Relaxed structures from a DFT study of an adlayer of atomic Si on Ni-terminated δ-Ni2Si(100) (axes b < a < c)

They can include metastable forms and reference structures, such as a clean host or a free molecule. Learned potentials proposed many of the starting structures, and made any amorphous part.

A slab (Ni48Si46), relaxed in rev-vdW-DF2 with the first 32 atoms held:
94
Lattice="10.2355 0 0 -0.551 10.2207 0 0 0 22.5" pbc="T T F"
Ni 0.311 1.679 6
Ni 7.85 4.234 6
Ni 5.154 6.789 6
Ni 2.457 9.344 6
Ni 4.737 0.949 6.646
Ni 2.041 3.504 6.646
Ni 9.58 6.059 6.646
Ni 6.883 8.614 6.646
Si 9.008 0.055 6.872
Si 6.311 2.61 6.872
Si 3.615 5.165 6.872
Si 0.918 7.72 6.872
Si 2.542 1.332 7.232
Si -0.155 3.887 7.232
Si 7.384 6.443 7.232
Si 4.687 8.998 7.232
Ni 8.507 2.226 7.459
Ni 5.81 4.782 7.459
Ni 3.114 7.337 7.459
Ni 0.417 9.892 7.459
Ni 6.777 0.401 8.104
Ni 4.081 2.956 8.104
Ni 1.384 5.511 8.104
Ni 8.923 8.067 8.104
Ni 0.762 2.154 8.508
Ni 8.3 4.709 8.508
Ni 5.604 7.264 8.508
Ni 2.907 9.819 8.508
Ni 9.268 0.329 9.154
Ni 6.571 2.884 9.154
Ni 3.874 5.439 9.154
Ni 1.178 7.994 9.154
Si 5.01 1.244 9.312
Si 2.322 3.792 9.313
Si 9.852 6.355 9.312
Si 7.164 8.902 9.313
Si 8.767 2.501 9.7
Si 6.068 5.054 9.686
Si 3.374 7.612 9.7
Si 0.675 10.164 9.686
Ni 2.801 1.606 9.887
Ni 0.113 4.17 9.864
Ni 7.644 6.717 9.887
Ni 4.955 9.28 9.864
Ni 7.264 0.916 10.668
Ni 4.591 3.495 10.701
Ni 1.871 6.026 10.668
Ni 9.433 8.605 10.7
Ni 0.091 1.415 11.226
Ni 7.6 4 11.227
Ni 4.933 6.525 11.226
Ni 2.206 9.11 11.227
Ni 4.578 0.806 11.544
Ni 1.905 3.334 11.546
Ni 9.42 5.917 11.544
Ni 6.747 8.444 11.546
Si 9.887 3.684 12.017
Si 4.493 8.794 12.017
Si 2.349 1.127 12.06
Si 6.125 2.406 12.082
Si 3.42 4.966 12.082
Si 7.191 6.238 12.06
Si 0.732 7.516 12.083
Si 8.262 10.076 12.081
Ni 8.374 2.087 12.855
Ni 2.981 7.198 12.856
Ni 6.548 0.157 13.046
Ni 5.673 4.637 13.007
Ni 1.155 5.267 13.047
Ni 0.28 9.747 13.006
Ni 3.904 2.77 13.177
Ni 8.746 7.881 13.177
Si 0.189 1.558 13.778
Si 7.735 4.104 13.78
Si 5.031 6.668 13.779
Si 2.342 9.215 13.781
Si 4.466 0.676 13.982
Si 1.781 3.217 13.986
Si 9.308 5.786 13.982
Si 6.623 8.328 13.986
Si 7.464 1.106 15.023
Si 5.685 2.874 15.027
Si 3.925 4.545 15.009
Si 2.071 6.216 15.024
Si 0.292 7.985 15.028
Si 8.768 9.656 15.008
Si 9.026 2.774 15.344
Si 3.633 7.884 15.344
Si 1.383 0.102 15.512
Si 0.5 4.583 15.517
Si 6.225 5.212 15.512
Si 5.343 9.694 15.517
Si 3.358 2.193 15.643
Si 8.2 7.303 15.643

A slab (Ni48Si48), relaxed in rev-vdW-DF2 with the first 32 atoms held:
96
Lattice="10.2355 0 0 -0.551 10.2207 0 0 0 22.5" pbc="T T F"
Ni 0.311 1.679 6
Ni 7.85 4.234 6
Ni 5.154 6.789 6
Ni 2.457 9.344 6
Ni 4.737 0.949 6.646
Ni 2.041 3.504 6.646
Ni 9.58 6.059 6.646
Ni 6.883 8.614 6.646
Si 9.008 0.055 6.872
Si 6.311 2.61 6.872
Si 3.615 5.165 6.872
Si 0.918 7.72 6.872
Si 2.542 1.332 7.232
Si -0.155 3.887 7.232
Si 7.384 6.443 7.232
Si 4.687 8.998 7.232
Ni 8.507 2.226 7.459
Ni 5.81 4.782 7.459
Ni 3.114 7.337 7.459
Ni 0.417 9.892 7.459
Ni 6.777 0.401 8.104
Ni 4.081 2.956 8.104
Ni 1.384 5.511 8.104
Ni 8.923 8.067 8.104
Ni 0.762 2.154 8.508
Ni 8.3 4.709 8.508
Ni 5.604 7.264 8.508
Ni 2.907 9.819 8.508
Ni 9.268 0.329 9.154
Ni 6.571 2.884 9.154
Ni 3.874 5.439 9.154
Ni 1.178 7.994 9.154
Si 5.012 1.239 9.318
Si 2.316 3.794 9.318
Si 9.854 6.349 9.318
Si 7.158 8.904 9.318
Si 8.77 2.494 9.698
Si 6.074 5.05 9.698
Si 3.377 7.605 9.698
Si 0.68 10.16 9.698
Ni 2.804 1.606 9.884
Ni 0.108 4.161 9.884
Ni 7.646 6.716 9.884
Ni 4.95 9.271 9.884
Ni 7.253 0.923 10.662
Ni 4.556 3.478 10.663
Ni 1.86 6.033 10.663
Ni 9.399 8.588 10.663
Ni 0.092 1.412 11.229
Ni 7.631 3.968 11.229
Ni 4.934 6.522 11.23
Ni 2.237 9.078 11.229
Ni 4.591 0.776 11.554
Ni 1.895 3.332 11.553
Ni 9.433 5.887 11.554
Ni 6.737 8.442 11.554
Si 2.353 1.107 12.057
Si 6.117 2.409 12.073
Si 9.892 3.662 12.057
Si 3.421 4.965 12.074
Si 7.196 6.217 12.057
Si 0.724 7.52 12.073
Si 4.499 8.772 12.057
Si 8.263 10.075 12.073
Ni 8.389 2.072 12.903
Ni 5.693 4.627 12.905
Ni 2.996 7.183 12.905
Ni 0.299 9.738 12.905
Ni 6.582 0.156 13.076
Ni 3.885 2.711 13.076
Ni 1.188 5.267 13.076
Ni 8.727 7.822 13.076
Si 0.217 1.462 13.909
Si 7.757 4.016 13.91
Si 5.06 6.572 13.909
Si 2.364 9.127 13.91
Si 4.544 0.595 14.008
Si 1.847 3.15 14.008
Si 9.385 5.705 14.008
Si 6.689 8.261 14.008
Si 6.971 1.66 14.827
Si 4.274 4.216 14.827
Si 1.577 6.771 14.827
Si 9.116 9.326 14.828
Si 3.438 1.986 15.568
Si 9.128 2.523 15.59
Si 0.742 4.541 15.568
Si 6.431 5.079 15.589
Si 8.28 7.096 15.568
Si 3.734 7.633 15.588
Si 5.583 9.651 15.568
Si 1.038 10.189 15.589
Si 8.336 0.31 16.445
Si 5.639 2.865 16.446
Si 2.942 5.421 16.445
Si 0.246 7.976 16.445
